Relaxed point defects in NaErPd6O8 (Pm-3)

Each is one defect in a periodic cell, named by the atoms that it adds and removes. Nearby atoms may have rearranged, and its site needn't be the most stable one. Unless it was free, the lattice is the bulk crystal's, which may come from another functional.

One Pd vacancy (Er4Na4O32Pd23), relaxed in r2SCAN:
63
Lattice="5.7446 -5.7446 -5.7446 5.7446 5.7446 -5.7446 5.7446 5.7446 5.7446" pbc="T T T"
Pd 10.081 0 -8.617
Er 8.638 2.858 -8.617
O 7.243 -1.493 -7.242
O 7.243 1.493 -7.242
O 10.017 1.503 -7.242
O 12.979 1.552 -7.183
Pd 11.515 2.897 -7.144
Pd 8.586 4.274 -5.758
Pd 8.635 -1.424 -5.744
Pd 8.635 1.424 -5.744
Pd 14.38 4.321 -5.745
Na 11.465 5.745 -5.731
Na 5.869 5.745 -5.53
O 7.234 -4.192 -4.307
Pd 5.77 -2.848 -4.345
O 7.251 -1.471 -4.261
O 7.251 1.471 -4.261
Pd 5.77 2.848 -4.345
Pd 11.47 2.878 -4.301
O 7.234 4.192 -4.307
O 9.965 4.253 -4.25
O 9.965 7.236 -4.25
O 4.272 -4.242 -4.247
O 4.237 -1.495 -4.236
O 9.982 -1.505 -4.235
O 4.237 1.495 -4.236
O 9.982 1.505 -4.235
O 12.971 1.517 -4.227
O 4.272 4.242 -4.247
O 12.988 4.251 -4.248
O 12.988 7.238 -4.248
Pd 4.308 0 -2.872
Pd 7.188 0 -2.872
Pd 10.052 0 -2.872
Er 2.893 2.887 -2.872
Er 8.517 2.99 -2.872
Pd 10.018 5.745 -2.872
Pd 12.927 5.745 -2.872
Er 8.517 8.5 -2.872
O 4.237 -1.495 -1.509
O 7.251 -1.471 -1.483
O 9.982 -1.505 -1.51
O 4.237 1.495 -1.509
O 7.251 1.471 -1.483
O 9.982 1.505 -1.51
O 12.971 1.517 -1.517
O 4.272 4.242 -1.497
O 9.965 4.253 -1.494
O 9.965 7.236 -1.494
Pd 5.77 2.848 -1.4
Pd 11.47 2.878 -1.443
O 7.234 4.192 -1.438
Pd 11.47 8.611 -1.443
Na 5.869 5.745 -0.214
Pd 8.635 1.424 0
Pd 2.841 1.47 -0.013
Pd 8.586 4.274 0.013
Na 11.465 5.745 -0.014
Pd 8.586 7.215 0.013
Pd 5.726 2.866 1.443
O 7.227 4.228 1.517
Pd 7.155 5.745 2.872
O 7.227 4.228 4.227
